Relaxed structures from a DFT study of the reaction SiH2(g) + H* → SiH3* (insertion in a surface bond) at a surface Si atom on H-covered Si(110)

They can include metastable forms and reference structures, such as a clean host or a free molecule. Learned potentials proposed many of the starting structures, and made any amorphous part.

A slab (H26Si61), relaxed in r2SCAN+rVV10 with the first 24 atoms held:
87
Lattice="11.5311 0 0 0 10.8716 0 0 0 25" pbc="T T F"
H 0 0.499 6
H 3.844 0.499 6
H 7.687 0.499 6
H 1.922 3.578 6
H 5.766 3.578 6
H 9.609 3.578 6
H 0 5.934 6
H 3.844 5.934 6
H 7.687 5.934 6
H 1.922 9.014 6
H 5.766 9.014 6
H 9.609 9.014 6
Si 0 1.359 7.217
Si 3.844 1.359 7.217
Si 7.687 1.359 7.217
Si 1.922 2.718 7.217
Si 5.766 2.718 7.217
Si 9.609 2.718 7.217
Si 0 6.795 7.217
Si 3.844 6.795 7.217
Si 7.687 6.795 7.217
Si 1.922 8.154 7.217
Si 5.766 8.154 7.217
Si 9.609 8.154 7.217
Si 0 -0.001 9.129
Si 3.845 0 9.13
Si 7.686 0 9.128
Si 1.923 4.079 9.128
Si 5.765 4.076 9.135
Si 9.608 4.078 9.129
Si 0 5.433 9.127
Si 3.845 5.435 9.13
Si 7.686 5.435 9.131
Si 1.923 9.513 9.13
Si 5.765 9.513 9.131
Si 9.608 9.513 9.129
Si 0.002 1.366 11.043
Si 3.843 1.36 11.049
Si 7.687 1.364 11.043
Si 1.924 2.722 11.046
Si 9.609 2.721 11.049
Si 11.53 6.791 11.045
Si 1.921 8.147 11.044
Si 9.608 8.149 11.043
Si 5.765 8.152 11.049
Si 5.764 2.72 11.061
Si 3.845 6.791 11.05
Si 7.685 6.79 11.053
Si 0.002 0.004 12.957
Si 1.922 4.079 12.967
Si 5.765 4.072 12.997
Si 9.608 4.079 12.971
Si 0 5.438 12.969
Si 3.846 5.436 12.976
Si 7.686 5.439 12.982
Si 1.917 9.509 12.959
Si 5.764 9.513 12.967
Si 9.615 9.519 12.951
Si 3.837 10.865 12.961
Si 7.688 10.869 12.951
Si 3.828 1.358 14.877
Si 7.694 1.353 14.866
Si 11.53 1.362 14.873
Si 1.914 2.712 14.875
Si 5.76 2.668 14.902
Si 9.609 2.707 14.879
Si 0.003 6.811 14.876
Si 3.847 6.815 14.88
Si 7.707 6.829 14.88
Si 1.924 8.153 14.876
Si 5.772 8.154 14.884
Si 9.624 8.169 14.866
H 6.247 4.078 15.913
H 0.002 0.487 16.084
H 3.844 0.499 16.1
H 7.688 0.474 16.074
H 1.894 3.584 16.088
H 9.601 3.575 16.096
H 3.838 5.944 16.095
H 11.523 5.941 16.092
H 7.743 5.981 16.107
H 1.921 9.031 16.085
H 5.766 9.033 16.092
H 9.627 9.046 16.077
H 4.229 3.611 16.921
H 6.059 2.278 17.332
Si 5.673 3.739 17.327

A slab (H26Si61), relaxed in r2SCAN+rVV10 with the first 24 atoms held:
87
Lattice="11.5311 0 0 0 10.8716 0 0 0 25" pbc="T T F"
H 0 0.499 6
H 3.844 0.499 6
H 7.687 0.499 6
H 1.922 3.578 6
H 5.766 3.578 6
H 9.609 3.578 6
H 0 5.934 6
H 3.844 5.934 6
H 7.687 5.934 6
H 1.922 9.014 6
H 5.766 9.014 6
H 9.609 9.014 6
Si 0 1.359 7.217
Si 3.844 1.359 7.217
Si 7.687 1.359 7.217
Si 1.922 2.718 7.217
Si 5.766 2.718 7.217
Si 9.609 2.718 7.217
Si 0 6.795 7.217
Si 3.844 6.795 7.217
Si 7.687 6.795 7.217
Si 1.922 8.154 7.217
Si 5.766 8.154 7.217
Si 9.609 8.154 7.217
Si 0 -0.001 9.129
Si 3.846 0.001 9.13
Si 7.685 0.001 9.13
Si 1.924 4.077 9.129
Si 5.766 4.075 9.138
Si 9.607 4.077 9.129
Si 0 5.432 9.128
Si 3.845 5.434 9.128
Si 7.686 5.434 9.128
Si 1.923 9.515 9.129
Si 5.765 9.513 9.131
Si 9.608 9.514 9.129
Si 0 1.366 11.042
Si 7.683 1.36 11.05
Si 1.925 2.719 11.047
Si 9.606 2.719 11.047
Si 0 6.791 11.045
Si 3.844 6.792 11.046
Si 7.687 6.792 11.046
Si 1.92 8.15 11.043
Si 5.765 8.15 11.049
Si 9.611 8.15 11.043
Si 3.848 1.36 11.05
Si 5.766 2.726 11.071
Si 0 0.011 12.959
Si 1.922 4.076 12.969
Si 5.766 4.087 13.004
Si 9.609 4.076 12.968
Si 0 5.436 12.968
Si 3.839 5.44 12.97
Si 7.692 5.44 12.97
Si 1.916 9.519 12.952
Si 5.766 9.498 12.975
Si 9.615 9.519 12.952
Si 3.844 10.861 12.96
Si 7.687 10.861 12.96
Si 0 1.37 14.877
Si 3.847 1.355 14.865
Si 7.684 1.355 14.865
Si 1.928 2.705 14.877
Si 5.766 2.704 14.912
Si 9.603 2.705 14.876
Si -0.001 6.812 14.873
Si 3.821 6.814 14.873
Si 7.71 6.814 14.874
Si 5.765 8.13 14.894
Si 1.912 8.165 14.865
Si 9.619 8.165 14.865
H 0 0.489 16.085
H 3.846 0.489 16.085
H 7.687 0.49 16.085
H 1.937 3.579 16.09
H 9.595 3.58 16.089
H 3.752 5.941 16.082
H 7.778 5.939 16.082
H 11.529 5.946 16.093
H 1.912 9.038 16.079
H 5.766 9.009 16.104
H 9.619 9.038 16.079
Si 5.775 3.67 17.065
H 5.749 5.149 17.09
H 4.584 3.168 17.802
H 6.999 3.21 17.775
